Relaxed structures from a DFT study of Nb at the Σ9 (114)[1-10] symmetric tilt grain boundary in bcc Mo

They can include metastable forms and reference structures, such as a clean host or a free molecule. Learned potentials proposed many of the starting structures, and made any amorphous part.

A periodic cell (Mo143Nb), relaxed in r2SCAN with the first 20 atoms held:
144
Lattice="8.9117 0 0 0 9.4523 0 0 0 27.2938" pbc="T T T"
Mo 1.114 3.699 0.082
Mo 5.57 3.699 0.082
Mo 3.342 8.425 0.082
Mo 7.798 8.425 0.082
Mo 1.114 1.07 0.304
Mo 5.57 1.07 0.304
Mo 3.342 5.796 0.304
Mo 7.798 5.796 0.304
Mo 3.342 3.192 1.466
Mo 7.798 3.192 1.466
Mo 1.114 7.918 1.466
Mo 5.57 7.918 1.466
Mo 3.342 0.528 25.355
Mo 7.798 0.528 25.355
Mo 1.114 5.255 25.355
Mo 5.57 5.255 25.355
Mo 3.342 3.078 26.033
Mo 7.798 3.078 26.033
Mo 1.114 7.804 26.033
Mo 5.57 7.804 26.033
Mo 3.344 0.625 2.089
Mo 7.799 0.625 2.089
Mo 1.115 5.351 2.089
Mo 5.571 5.352 2.089
Mo 1.117 2.662 2.862
Mo 5.573 2.663 2.862
Mo 3.345 7.388 2.861
Mo 7.8 7.388 2.862
Mo 1.117 0.062 3.556
Mo 5.573 0.062 3.557
Mo 3.346 4.788 3.559
Mo 7.801 4.788 3.559
Mo 3.345 2.131 4.35
Mo 7.801 2.131 4.35
Mo 1.117 6.857 4.35
Mo 5.573 6.857 4.35
Mo 3.346 8.982 5.05
Mo 7.802 8.982 5.05
Mo 1.119 4.256 5.05
Mo 5.574 4.256 5.05
Mo 1.119 1.626 5.813
Mo 5.575 1.626 5.813
Mo 3.346 6.351 5.814
Mo 7.803 6.351 5.814
Mo 3.347 3.736 6.529
Mo 7.803 3.736 6.529
Mo 1.119 8.462 6.525
Mo 5.575 8.463 6.526
Mo 3.346 1.092 7.319
Mo 7.803 1.092 7.319
Mo 1.119 5.816 7.322
Mo 5.575 5.817 7.321
Mo 1.119 3.207 8.027
Mo 5.574 3.206 8.027
Mo 3.346 7.931 8.027
Mo 7.803 7.931 8.027
Mo 1.119 0.583 8.778
Mo 5.575 0.58 8.778
Mo 3.346 5.303 8.785
Mo 7.803 5.303 8.785
Mo 3.347 2.699 9.5
Mo 7.804 2.699 9.5
Mo 1.119 7.422 9.492
Mo 5.575 7.424 9.494
Mo 3.351 0.037 10.276
Mo 7.8 0.037 10.276
Mo 1.12 4.763 10.301
Mo 5.576 4.766 10.29
Mo 1.121 2.157 10.992
Mo 5.576 2.16 10.993
Mo 3.352 6.891 10.995
Mo 7.802 6.89 10.995
Mo 3.359 4.193 11.722
Mo 7.793 4.193 11.722
Mo 1.121 8.91 11.681
Mo 5.577 8.92 11.703
Mo 3.344 1.626 12.376
Mo 7.81 1.625 12.376
Mo 1.121 6.383 12.389
Mo 5.578 6.38 12.379
Mo 1.122 0.951 13.723
Mo 5.577 1.023 13.725
Mo 3.36 5.774 13.737
Mo 7.796 5.774 13.737
Nb 1.118 3.652 13.79
Mo 5.572 3.652 13.893
Mo 3.368 8.383 13.96
Mo 7.778 8.383 13.962
Mo 3.338 1.546 15.11
Mo 7.812 1.546 15.11
Mo 1.119 6.285 15.122
Mo 5.575 6.282 15.12
Mo 3.36 4.114 15.748
Mo 7.788 4.113 15.748
Mo 5.574 8.836 15.745
Mo 1.118 8.823 15.765
Mo 1.118 2.071 16.506
Mo 5.574 2.065 16.505
Mo 3.349 6.793 16.521
Mo 7.798 6.792 16.521
Mo 1.117 4.666 17.202
Mo 5.573 4.666 17.205
Mo 3.348 9.397 17.21
Mo 7.799 9.397 17.21
Mo 3.347 2.6 18.001
Mo 7.801 2.6 18.001
Mo 1.118 7.326 18.007
Mo 5.574 7.325 18.006
Mo 1.117 0.481 18.701
Mo 5.573 0.477 18.703
Mo 3.344 5.202 18.708
Mo 7.803 5.202 18.708
Mo 1.118 3.102 19.465
Mo 5.574 3.101 19.463
Mo 3.344 7.83 19.468
Mo 7.802 7.83 19.468
Mo 3.345 0.991 20.179
Mo 7.801 0.991 20.179
Mo 1.117 5.715 20.179
Mo 5.573 5.715 20.177
Mo 3.345 3.634 20.974
Mo 7.801 3.634 20.974
Mo 1.117 8.361 20.975
Mo 5.573 8.362 20.975
Mo 1.117 1.52 21.679
Mo 5.573 1.52 21.68
Mo 3.345 6.247 21.682
Mo 7.8 6.247 21.683
Mo 1.117 4.144 22.432
Mo 5.572 4.144 22.432
Mo 3.345 8.871 22.433
Mo 7.8 8.871 22.433
Mo 3.344 2.023 23.15
Mo 7.8 2.023 23.15
Mo 1.116 6.749 23.15
Mo 5.571 6.749 23.149
Mo 3.344 4.683 23.939
Mo 7.8 4.683 23.939
Mo 1.116 9.409 23.94
Mo 5.572 9.409 23.938
Mo 1.115 2.558 24.648
Mo 5.571 2.558 24.649
Mo 3.344 7.284 24.65
Mo 7.799 7.284 24.65

A periodic cell (Mo143Nb), relaxed in r2SCAN with the first 20 atoms held:
144
Lattice="8.9117 0 0 0 9.4523 0 0 0 27.2938" pbc="T T T"
Mo 1.114 3.699 0.082
Mo 5.57 3.699 0.082
Mo 3.342 8.425 0.082
Mo 7.798 8.425 0.082
Mo 1.114 1.07 0.304
Mo 5.57 1.07 0.304
Mo 3.342 5.796 0.304
Mo 7.798 5.796 0.304
Mo 3.342 3.192 1.466
Mo 7.798 3.192 1.466
Mo 1.114 7.918 1.466
Mo 5.57 7.918 1.466
Mo 3.342 0.528 25.355
Mo 7.798 0.528 25.355
Mo 1.114 5.255 25.355
Mo 5.57 5.255 25.355
Mo 3.342 3.078 26.033
Mo 7.798 3.078 26.033
Mo 1.114 7.804 26.033
Mo 5.57 7.804 26.033
Mo 3.342 0.628 2.089
Mo 7.798 0.628 2.089
Mo 1.114 5.354 2.089
Mo 5.57 5.354 2.089
Mo 1.115 2.666 2.863
Mo 5.571 2.666 2.862
Mo 3.343 7.391 2.862
Mo 7.799 7.391 2.863
Mo 1.115 0.066 3.557
Mo 5.571 0.066 3.557
Mo 3.343 4.792 3.558
Mo 7.799 4.792 3.559
Mo 3.342 2.136 4.35
Mo 7.798 2.137 4.351
Mo 1.114 6.862 4.351
Mo 5.57 6.862 4.351
Mo 3.343 8.988 5.05
Mo 1.115 4.262 5.051
Mo 5.571 4.262 5.051
Mo 7.799 8.988 5.05
Mo 1.115 1.633 5.814
Mo 5.571 1.633 5.814
Mo 3.343 6.358 5.815
Mo 7.799 6.358 5.816
Mo 3.342 3.744 6.529
Mo 7.798 3.744 6.531
Mo 1.115 8.47 6.527
Mo 5.57 8.47 6.526
Mo 3.342 1.101 7.32
Mo 7.798 1.101 7.321
Mo 1.114 5.826 7.323
Mo 5.57 5.826 7.323
Mo 1.113 3.216 8.029
Mo 5.57 3.216 8.029
Mo 3.341 7.941 8.027
Mo 7.797 7.941 8.028
Mo 1.113 0.591 8.779
Mo 5.57 0.591 8.779
Mo 3.341 5.313 8.784
Mo 7.797 5.313 8.788
Mo 3.342 2.71 9.501
Mo 7.798 2.71 9.504
Mo 1.114 7.436 9.495
Mo 5.569 7.436 9.495
Mo 3.342 0.05 10.28
Mo 7.798 0.053 10.282
Mo 1.112 4.775 10.294
Mo 5.572 4.776 10.293
Mo 1.113 2.174 10.995
Mo 5.572 2.174 10.995
Mo 3.343 6.901 10.994
Mo 7.799 6.908 10.993
Mo 3.342 4.202 11.718
Mo 7.798 4.205 11.728
Mo 1.117 8.934 11.697
Mo 5.568 8.934 11.697
Mo 3.343 1.647 12.381
Mo 7.799 1.656 12.39
Mo 1.124 6.39 12.377
Mo 5.562 6.39 12.377
Mo 1.129 1.018 13.721
Mo 5.559 1.018 13.722
Mo 3.344 5.768 13.731
Mo 7.799 5.809 13.703
Mo 1.157 3.659 13.857
Mo 5.52 3.659 13.865
Mo 3.339 8.388 13.938
Mo 7.796 8.408 13.968
Mo 3.341 1.539 15.112
Mo 7.797 1.477 15.104
Mo 1.115 6.279 15.11
Mo 5.568 6.278 15.11
Mo 3.34 4.103 15.731
Nb 7.796 4.082 15.675
Mo 1.121 8.822 15.746
Mo 5.559 8.822 15.746
Mo 1.119 2.047 16.508
Mo 5.562 2.048 16.507
Mo 3.341 6.785 16.514
Mo 7.796 6.784 16.516
Mo 1.124 4.658 17.209
Mo 5.557 4.658 17.209
Mo 3.34 9.382 17.21
Mo 7.796 9.377 17.211
Mo 3.341 2.584 18.002
Mo 7.797 2.583 17.999
Mo 1.115 7.313 18.003
Mo 5.568 7.313 18.002
Mo 1.114 0.462 18.703
Mo 5.567 0.462 18.703
Mo 3.341 5.188 18.697
Mo 7.797 5.188 18.696
Mo 1.115 3.093 19.461
Mo 5.567 3.093 19.461
Mo 3.341 7.817 19.466
Mo 7.797 7.818 19.468
Mo 3.341 0.982 20.179
Mo 7.797 0.984 20.174
Mo 1.113 5.707 20.181
Mo 5.57 5.707 20.181
Mo 3.342 3.626 20.971
Mo 7.798 3.627 20.973
Mo 1.113 8.354 20.973
Mo 5.57 8.354 20.973
Mo 1.114 1.514 21.678
Mo 5.57 1.513 21.678
Mo 3.342 6.238 21.676
Mo 7.798 6.238 21.677
Mo 1.114 4.138 22.431
Mo 5.571 4.138 22.431
Mo 3.342 8.865 22.432
Mo 7.798 8.864 22.433
Mo 3.342 2.018 23.149
Mo 7.798 2.019 23.148
Mo 1.113 6.744 23.15
Mo 5.57 6.744 23.151
Mo 3.343 4.679 23.938
Mo 7.798 4.679 23.938
Mo 1.115 9.405 23.937
Mo 5.571 9.405 23.937
Mo 1.115 2.556 24.649
Mo 5.571 2.556 24.649
Mo 3.343 7.282 24.648
Mo 7.798 7.282 24.647

A periodic cell (Mo143Nb), relaxed in r2SCAN with the first 20 atoms held:
144
Lattice="8.9117 0 0 0 9.4523 0 0 0 27.2938" pbc="T T T"
Mo 1.114 3.699 0.082
Mo 5.57 3.699 0.082
Mo 3.342 8.425 0.082
Mo 7.798 8.425 0.082
Mo 1.114 1.07 0.304
Mo 5.57 1.07 0.304
Mo 3.342 5.796 0.304
Mo 7.798 5.796 0.304
Mo 3.342 3.192 1.466
Mo 7.798 3.192 1.466
Mo 1.114 7.918 1.466
Mo 5.57 7.918 1.466
Mo 3.342 0.528 25.355
Mo 7.798 0.528 25.355
Mo 1.114 5.255 25.355
Mo 5.57 5.255 25.355
Mo 3.342 3.078 26.033
Mo 7.798 3.078 26.033
Mo 1.114 7.804 26.033
Mo 5.57 7.804 26.033
Mo 3.344 0.625 2.089
Mo 7.799 0.625 2.089
Mo 1.116 5.351 2.091
Mo 5.571 5.351 2.091
Mo 1.117 2.661 2.861
Mo 5.573 2.661 2.861
Mo 3.345 7.387 2.863
Mo 7.801 7.387 2.865
Mo 1.117 0.061 3.558
Mo 5.573 0.061 3.558
Mo 3.345 4.786 3.559
Mo 7.801 4.786 3.559
Mo 1.117 6.855 4.349
Mo 5.574 6.855 4.348
Mo 3.345 2.129 4.351
Mo 7.801 2.13 4.352
Mo 3.346 8.979 5.049
Mo 7.802 8.98 5.049
Mo 1.118 4.253 5.052
Mo 5.575 4.253 5.052
Mo 1.119 1.624 5.815
Mo 5.574 1.624 5.815
Mo 3.346 6.347 5.82
Mo 7.802 6.347 5.819
Mo 3.347 3.733 6.531
Mo 7.802 3.733 6.529
Mo 1.118 8.46 6.527
Mo 5.575 8.46 6.527
Mo 3.346 1.088 7.32
Mo 7.802 1.09 7.325
Mo 1.117 5.814 7.317
Mo 5.576 5.814 7.317
Mo 1.12 3.203 8.03
Mo 5.572 3.203 8.03
Mo 3.346 7.926 8.027
Mo 7.802 7.927 8.025
Mo 1.119 0.571 8.778
Mo 5.573 0.571 8.778
Mo 3.346 5.296 8.794
Mo 7.802 5.296 8.794
Mo 3.347 2.689 9.499
Mo 7.803 2.691 9.502
Mo 1.121 7.419 9.496
Mo 5.573 7.419 9.496
Mo 3.347 0.032 10.28
Mo 7.803 0.023 10.277
Mo 1.134 4.763 10.283
Mo 5.56 4.763 10.283
Mo 1.125 2.147 10.995
Mo 5.571 2.147 10.995
Mo 3.348 6.891 10.998
Mo 7.804 6.884 10.995
Mo 3.348 4.19 11.727
Mo 1.131 8.913 11.704
Mo 5.565 8.914 11.704
Nb 7.803 4.167 11.797
Mo 3.349 1.637 12.383
Mo 7.805 1.56 12.382
Mo 1.125 6.382 12.385
Mo 5.573 6.382 12.385
Mo 1.132 1.022 13.731
Mo 5.566 1.022 13.731
Mo 3.349 5.768 13.736
Mo 7.805 5.82 13.769
Mo 1.14 3.666 13.897
Mo 5.548 3.666 13.898
Mo 3.344 8.388 13.933
Mo 7.8 8.414 13.951
Mo 3.346 1.556 15.115
Mo 7.802 1.569 15.102
Mo 1.127 6.289 15.122
Mo 5.565 6.289 15.122
Mo 3.345 4.116 15.742
Mo 7.801 4.122 15.724
Mo 1.118 8.846 15.749
Mo 5.571 8.846 15.749
Mo 1.116 2.079 16.506
Mo 5.574 2.079 16.506
Mo 3.345 6.803 16.517
Mo 7.8 6.808 16.522
Mo 1.114 4.675 17.203
Mo 5.574 4.676 17.203
Mo 3.345 9.405 17.209
Mo 7.8 9.408 17.207
Mo 3.345 2.608 18.001
Mo 7.801 2.608 17.997
Mo 1.117 7.335 18.004
Mo 5.573 7.334 18.004
Mo 1.116 0.484 18.702
Mo 5.572 0.484 18.702
Mo 3.344 5.207 18.703
Mo 7.8 5.206 18.699
Mo 1.116 3.108 19.462
Mo 5.573 3.108 19.462
Mo 3.345 7.835 19.467
Mo 7.801 7.836 19.466
Mo 3.344 0.996 20.178
Mo 7.8 0.997 20.178
Mo 1.116 5.721 20.177
Mo 5.572 5.721 20.177
Mo 3.345 3.639 20.973
Mo 7.8 3.639 20.972
Mo 1.117 8.366 20.974
Mo 5.572 8.366 20.974
Mo 1.116 1.525 21.679
Mo 5.572 1.525 21.679
Mo 7.8 6.25 21.678
Mo 3.344 6.25 21.679
Mo 1.116 4.147 22.43
Mo 5.572 4.147 22.43
Mo 3.344 8.874 22.432
Mo 7.8 8.874 22.431
Mo 3.343 2.026 23.149
Mo 7.799 2.026 23.149
Mo 1.115 6.752 23.149
Mo 5.571 6.752 23.149
Mo 3.343 4.685 23.939
Mo 7.799 4.685 23.938
Mo 1.115 9.41 23.939
Mo 5.571 9.41 23.938
Mo 1.115 2.56 24.648
Mo 5.571 2.56 24.648
Mo 3.343 7.286 24.648
Mo 7.799 7.286 24.649

A periodic cell (Mo143Nb), relaxed in r2SCAN with the first 20 atoms held:
144
Lattice="8.9117 0 0 0 9.4523 0 0 0 27.2938" pbc="T T T"
Mo 1.114 3.699 0.082
Mo 5.57 3.699 0.082
Mo 3.342 8.425 0.082
Mo 7.798 8.425 0.082
Mo 1.114 1.07 0.304
Mo 5.57 1.07 0.304
Mo 3.342 5.796 0.304
Mo 7.798 5.796 0.304
Mo 3.342 3.192 1.466
Mo 7.798 3.192 1.466
Mo 1.114 7.918 1.466
Mo 5.57 7.918 1.466
Mo 3.342 0.528 25.355
Mo 7.798 0.528 25.355
Mo 1.114 5.255 25.355
Mo 5.57 5.255 25.355
Mo 3.342 3.078 26.033
Mo 7.798 3.078 26.033
Mo 1.114 7.804 26.033
Mo 5.57 7.804 26.033
Mo 3.342 0.626 2.089
Mo 7.798 0.627 2.089
Mo 1.114 5.353 2.091
Mo 5.57 5.353 2.09
Mo 1.115 2.665 2.86
Mo 5.571 2.664 2.861
Mo 3.344 7.391 2.862
Mo 7.799 7.391 2.862
Mo 1.115 0.065 3.56
Mo 5.571 0.065 3.558
Mo 3.343 4.791 3.555
Mo 7.799 4.791 3.555
Mo 3.342 2.135 4.35
Mo 7.799 2.135 4.35
Mo 1.115 6.861 4.348
Mo 5.571 6.862 4.349
Mo 1.115 4.26 5.05
Mo 5.571 4.26 5.052
Mo 3.343 8.987 5.052
Mo 7.799 8.987 5.051
Mo 1.115 1.634 5.809
Mo 5.571 1.631 5.816
Mo 3.342 6.359 5.814
Mo 7.8 6.359 5.814
Mo 3.341 3.743 6.524
Mo 7.8 3.743 6.524
Mo 1.115 8.472 6.534
Mo 5.571 8.468 6.529
Mo 3.345 1.098 7.319
Mo 7.795 1.098 7.32
Mo 1.114 5.828 7.314
Mo 5.57 5.824 7.32
Mo 1.114 3.211 8.03
Mo 5.57 3.211 8.032
Mo 3.345 7.937 8.028
Mo 7.795 7.937 8.028
Mo 1.114 0.576 8.766
Mo 5.569 0.582 8.783
Mo 3.344 5.316 8.778
Mo 7.795 5.316 8.778
Mo 3.355 2.711 9.492
Mo 7.786 2.711 9.493
Mo 1.114 7.428 9.502
Mo 5.57 7.432 9.501
Mo 3.344 0.046 10.289
Mo 7.797 0.046 10.289
Mo 1.115 4.807 10.271
Mo 5.57 4.782 10.282
Nb 1.115 2.186 11.038
Mo 5.571 2.174 11.001
Mo 3.347 6.902 11.003
Mo 7.795 6.902 11.003
Mo 3.356 4.206 11.703
Mo 7.787 4.206 11.703
Mo 1.115 8.915 11.714
Mo 5.571 8.918 11.71
Mo 3.378 1.644 12.404
Mo 7.765 1.644 12.405
Mo 1.116 6.374 12.389
Mo 5.572 6.37 12.387
Mo 1.116 1.003 13.744
Mo 5.572 1.014 13.734
Mo 3.345 5.741 13.73
Mo 7.799 5.741 13.73
Mo 3.345 8.371 13.942
Mo 7.79 8.371 13.942
Mo 1.111 3.65 13.979
Mo 5.568 3.655 13.97
Mo 3.338 1.53 15.127
Mo 7.8 1.529 15.127
Mo 1.113 6.255 15.115
Mo 5.569 6.259 15.117
Mo 3.341 4.094 15.744
Mo 7.796 4.094 15.743
Mo 1.113 8.819 15.744
Mo 5.569 8.818 15.745
Mo 1.113 2.056 16.522
Mo 5.568 2.053 16.513
Mo 3.341 6.781 16.513
Mo 7.797 6.781 16.513
Mo 1.113 4.658 17.212
Mo 5.569 4.656 17.211
Mo 3.34 9.381 17.212
Mo 7.797 9.381 17.212
Mo 3.342 2.588 18.007
Mo 7.798 2.588 18.007
Mo 1.113 7.312 18.004
Mo 5.569 7.312 18.004
Mo 1.113 0.463 18.704
Mo 5.569 0.462 18.704
Mo 3.342 5.189 18.703
Mo 7.797 5.189 18.703
Mo 1.114 3.092 19.469
Mo 5.57 3.091 19.467
Mo 3.342 7.817 19.466
Mo 7.798 7.817 19.466
Mo 3.342 0.98 20.182
Mo 7.798 0.981 20.182
Mo 1.114 5.707 20.182
Mo 5.57 5.707 20.181
Mo 3.342 3.627 20.976
Mo 7.798 3.627 20.976
Mo 1.114 8.353 20.975
Mo 5.57 8.353 20.975
Mo 1.114 1.513 21.681
Mo 5.57 1.513 21.681
Mo 3.342 6.239 21.68
Mo 7.798 6.239 21.68
Mo 1.115 4.139 22.434
Mo 5.57 4.138 22.433
Mo 3.343 8.864 22.433
Mo 7.798 8.864 22.433
Mo 3.342 2.018 23.151
Mo 7.798 2.018 23.151
Mo 1.114 6.745 23.15
Mo 5.57 6.745 23.15
Mo 3.343 4.679 23.939
Mo 7.799 4.679 23.939
Mo 1.115 9.405 23.939
Mo 5.571 9.405 23.939
Mo 1.115 2.555 24.649
Mo 5.571 2.555 24.65
Mo 3.343 7.282 24.65
Mo 7.799 7.282 24.65

A periodic cell (Mo143Nb), relaxed in r2SCAN with the first 20 atoms held:
144
Lattice="8.9117 0 0 0 9.4523 0 0 0 27.2938" pbc="T T T"
Mo 1.114 3.699 0.082
Mo 5.57 3.699 0.082
Mo 3.342 8.425 0.082
Mo 7.798 8.425 0.082
Mo 1.114 1.07 0.304
Mo 5.57 1.07 0.304
Mo 3.342 5.796 0.304
Mo 7.798 5.796 0.304
Mo 3.342 3.192 1.466
Mo 7.798 3.192 1.466
Mo 1.114 7.918 1.466
Mo 5.57 7.918 1.466
Mo 3.342 0.528 25.355
Mo 7.798 0.528 25.355
Mo 1.114 5.255 25.355
Mo 5.57 5.255 25.355
Mo 3.342 3.078 26.033
Mo 7.798 3.078 26.033
Mo 1.114 7.804 26.033
Mo 5.57 7.804 26.033
Mo 3.342 0.626 2.089
Mo 7.798 0.626 2.089
Mo 1.114 5.352 2.089
Mo 5.57 5.352 2.089
Mo 1.115 2.663 2.862
Mo 5.571 2.663 2.862
Mo 3.343 7.389 2.862
Mo 7.799 7.389 2.862
Mo 1.115 0.062 3.558
Mo 5.571 0.063 3.558
Mo 3.343 4.789 3.558
Mo 7.799 4.789 3.558
Mo 3.342 2.132 4.35
Mo 7.798 2.132 4.35
Mo 1.114 6.858 4.351
Mo 5.571 6.858 4.351
Mo 1.115 4.257 5.05
Mo 5.571 4.257 5.051
Mo 3.343 8.983 5.05
Mo 7.799 8.983 5.05
Mo 1.115 1.627 5.814
Mo 5.571 1.627 5.814
Mo 3.343 6.353 5.815
Mo 7.799 6.353 5.815
Mo 3.343 3.737 6.528
Mo 7.798 3.737 6.528
Mo 1.115 8.463 6.527
Mo 5.571 8.463 6.527
Mo 3.342 1.093 7.32
Mo 7.798 1.093 7.32
Mo 1.114 5.818 7.322
Mo 5.57 5.818 7.322
Mo 1.114 3.207 8.026
Mo 5.569 3.207 8.028
Mo 3.342 7.932 8.028
Mo 7.797 7.932 8.028
Mo 1.113 0.58 8.78
Mo 5.569 0.58 8.781
Mo 3.341 5.306 8.784
Mo 7.797 5.306 8.784
Mo 3.342 2.701 9.498
Mo 7.798 2.701 9.498
Mo 1.114 7.425 9.497
Mo 5.57 7.426 9.497
Mo 3.342 0.04 10.282
Mo 7.797 0.04 10.282
Mo 1.114 4.767 10.289
Mo 5.57 4.766 10.29
Mo 1.115 2.167 10.988
Mo 5.571 2.163 10.998
Mo 3.343 6.891 10.998
Mo 7.798 6.891 10.998
Mo 3.343 4.193 11.713
Mo 7.798 4.193 11.713
Mo 1.115 8.917 11.701
Mo 5.57 8.919 11.704
Mo 3.338 1.64 12.373
Mo 7.805 1.64 12.373
Mo 1.116 6.37 12.382
Mo 5.571 6.373 12.381
Mo 1.116 1.005 13.713
Mo 5.571 1.017 13.727
Mo 3.345 5.75 13.73
Mo 7.799 5.751 13.73
Mo 1.11 3.65 13.885
Mo 5.568 3.658 13.89
Mo 3.346 8.378 13.934
Mo 7.789 8.379 13.936
Mo 3.368 1.537 15.095
Mo 7.77 1.538 15.095
Mo 1.113 6.272 15.109
Mo 5.569 6.273 15.11
Mo 3.351 4.109 15.737
Mo 7.785 4.109 15.736
Mo 1.112 8.819 15.737
Mo 5.568 8.823 15.742
Nb 1.112 2.07 16.484
Mo 5.568 2.064 16.509
Mo 3.345 6.791 16.508
Mo 7.792 6.791 16.508
Mo 1.112 4.694 17.216
Mo 5.568 4.668 17.202
Mo 3.344 9.388 17.206
Mo 7.792 9.388 17.206
Mo 3.354 2.6 18.008
Mo 7.784 2.6 18.007
Mo 1.113 7.314 17.998
Mo 5.569 7.318 18.001
Mo 1.113 0.461 18.718
Mo 5.569 0.467 18.702
Mo 3.343 5.199 18.704
Mo 7.794 5.199 18.704
Mo 1.114 3.098 19.464
Mo 5.569 3.096 19.46
Mo 3.344 7.822 19.466
Mo 7.795 7.822 19.466
Mo 3.344 0.986 20.181
Mo 7.795 0.986 20.181
Mo 1.113 5.715 20.183
Mo 5.569 5.711 20.178
Mo 3.341 3.633 20.977
Mo 7.799 3.633 20.977
Mo 1.114 8.36 20.967
Mo 5.57 8.357 20.973
Mo 1.114 1.52 21.683
Mo 5.57 1.518 21.679
Mo 3.341 6.245 21.68
Mo 7.798 6.245 21.68
Mo 1.114 4.142 22.433
Mo 5.57 4.142 22.43
Mo 3.342 8.868 22.431
Mo 7.799 8.869 22.431
Mo 7.798 2.021 23.15
Mo 3.341 2.021 23.15
Mo 1.114 6.747 23.152
Mo 5.57 6.747 23.15
Mo 3.342 4.681 23.941
Mo 7.798 4.681 23.941
Mo 1.115 9.407 23.936
Mo 5.571 9.407 23.938
Mo 5.571 2.557 24.65
Mo 3.343 7.284 24.648
Mo 7.798 7.284 24.649
Mo 1.115 2.557 24.651

A periodic cell (Mo143Nb), relaxed in r2SCAN with the first 20 atoms held:
144
Lattice="8.9117 0 0 0 9.4523 0 0 0 27.2938" pbc="T T T"
Mo 1.114 3.699 0.082
Mo 5.57 3.699 0.082
Mo 3.342 8.425 0.082
Mo 7.798 8.425 0.082
Mo 1.114 1.07 0.304
Mo 5.57 1.07 0.304
Mo 3.342 5.796 0.304
Mo 7.798 5.796 0.304
Mo 3.342 3.192 1.466
Mo 7.798 3.192 1.466
Mo 1.114 7.918 1.466
Mo 5.57 7.918 1.466
Mo 3.342 0.528 25.355
Mo 7.798 0.528 25.355
Mo 1.114 5.255 25.355
Mo 5.57 5.255 25.355
Mo 3.342 3.078 26.033
Mo 7.798 3.078 26.033
Mo 1.114 7.804 26.033
Mo 5.57 7.804 26.033
Mo 3.342 0.617 2.088
Mo 7.797 0.617 2.089
Mo 1.114 5.342 2.091
Mo 5.57 5.342 2.091
Mo 1.115 2.647 2.86
Mo 5.571 2.647 2.86
Mo 3.343 7.373 2.862
Mo 7.799 7.373 2.861
Mo 1.115 0.042 3.56
Mo 5.571 0.042 3.559
Mo 3.343 4.769 3.559
Mo 7.799 4.769 3.559
Mo 3.343 2.107 4.343
Mo 7.799 2.106 4.348
Mo 1.115 6.834 4.348
Mo 5.571 6.833 4.348
Mo 1.116 4.226 5.049
Mo 5.571 4.226 5.05
Mo 3.343 8.953 5.045
Mo 7.799 8.952 5.049
Mo 1.116 1.591 5.813
Mo 5.57 1.591 5.813
Mo 3.343 6.317 5.819
Mo 7.799 6.315 5.816
Mo 3.342 3.7 6.524
Mo 7.799 3.697 6.528
Mo 1.113 8.424 6.528
Mo 5.573 8.424 6.528
Mo 7.798 1.048 7.317
Mo 3.342 1.052 7.304
Mo 1.113 5.772 7.316
Mo 5.572 5.772 7.315
Mo 1.112 3.156 8.027
Mo 5.572 3.156 8.027
Mo 3.342 7.879 8.016
Mo 7.798 7.879 8.025
Mo 1.098 0.525 8.787
Mo 5.586 0.524 8.787
Mo 3.342 5.241 8.791
Mo 7.798 5.243 8.793
Mo 3.342 2.65 9.494
Mo 7.798 2.643 9.498
Mo 1.109 7.357 9.497
Mo 5.575 7.357 9.497
Mo 1.11 4.703 10.286
Mo 5.575 4.703 10.286
Nb 3.342 9.43 10.285
Mo 7.798 9.433 10.286
Mo 1.112 2.107 10.992
Mo 5.573 2.107 10.992
Mo 3.342 6.796 10.989
Mo 7.798 6.819 10.981
Mo 3.344 4.138 11.749
Mo 7.8 4.135 11.757
Mo 1.1 8.85 11.771
Mo 5.587 8.85 11.771
Mo 3.344 1.584 12.407
Mo 7.8 1.571 12.386
Mo 1.115 6.282 12.386
Mo 5.573 6.282 12.385
Mo 3.342 8.389 13.53
Mo 7.798 8.393 13.503
Mo 1.105 3.663 13.579
Mo 5.577 3.663 13.581
Mo 1.118 1.029 13.773
Mo 5.574 1.029 13.773
Mo 3.346 5.75 13.767
Mo 7.801 5.757 13.763
Mo 3.345 1.621 15.123
Mo 7.801 1.615 15.12
Mo 1.118 6.352 15.114
Mo 5.571 6.352 15.114
Mo 3.343 4.166 15.778
Mo 7.799 4.165 15.773
Mo 1.117 8.893 15.786
Mo 5.571 8.893 15.786
Mo 1.114 2.129 16.5
Mo 5.572 2.129 16.5
Mo 3.343 6.856 16.495
Mo 7.799 6.856 16.492
Mo 1.114 4.725 17.199
Mo 5.571 4.725 17.199
Mo 3.343 9.451 17.208
Mo 7.798 9.451 17.207
Mo 3.343 2.656 17.999
Mo 7.799 2.656 17.998
Mo 1.115 7.381 17.998
Mo 5.571 7.382 17.999
Mo 1.115 0.527 18.715
Mo 5.571 0.527 18.715
Mo 3.343 5.253 18.711
Mo 7.799 5.252 18.71
Mo 1.115 3.145 19.463
Mo 5.571 3.144 19.463
Mo 3.343 7.869 19.463
Mo 7.799 7.869 19.462
Mo 3.343 1.028 20.173
Mo 7.798 1.028 20.173
Mo 1.115 5.753 20.171
Mo 5.571 5.753 20.171
Mo 3.343 3.668 20.973
Mo 7.799 3.668 20.972
Mo 1.115 8.394 20.973
Mo 5.571 8.394 20.973
Mo 1.115 1.552 21.681
Mo 5.571 1.552 21.681
Mo 3.343 6.278 21.68
Mo 7.799 6.277 21.68
Mo 1.115 4.169 22.43
Mo 5.571 4.169 22.43
Mo 3.343 8.895 22.431
Mo 7.799 8.895 22.43
Mo 3.342 2.041 23.147
Mo 7.798 2.041 23.147
Mo 1.114 6.767 23.147
Mo 5.571 6.767 23.147
Mo 3.343 4.697 23.94
Mo 7.799 4.697 23.94
Mo 1.115 9.423 23.941
Mo 5.571 9.423 23.941
Mo 3.343 7.294 24.65
Mo 7.799 7.294 24.65
Mo 1.115 2.568 24.65
Mo 5.571 2.568 24.65
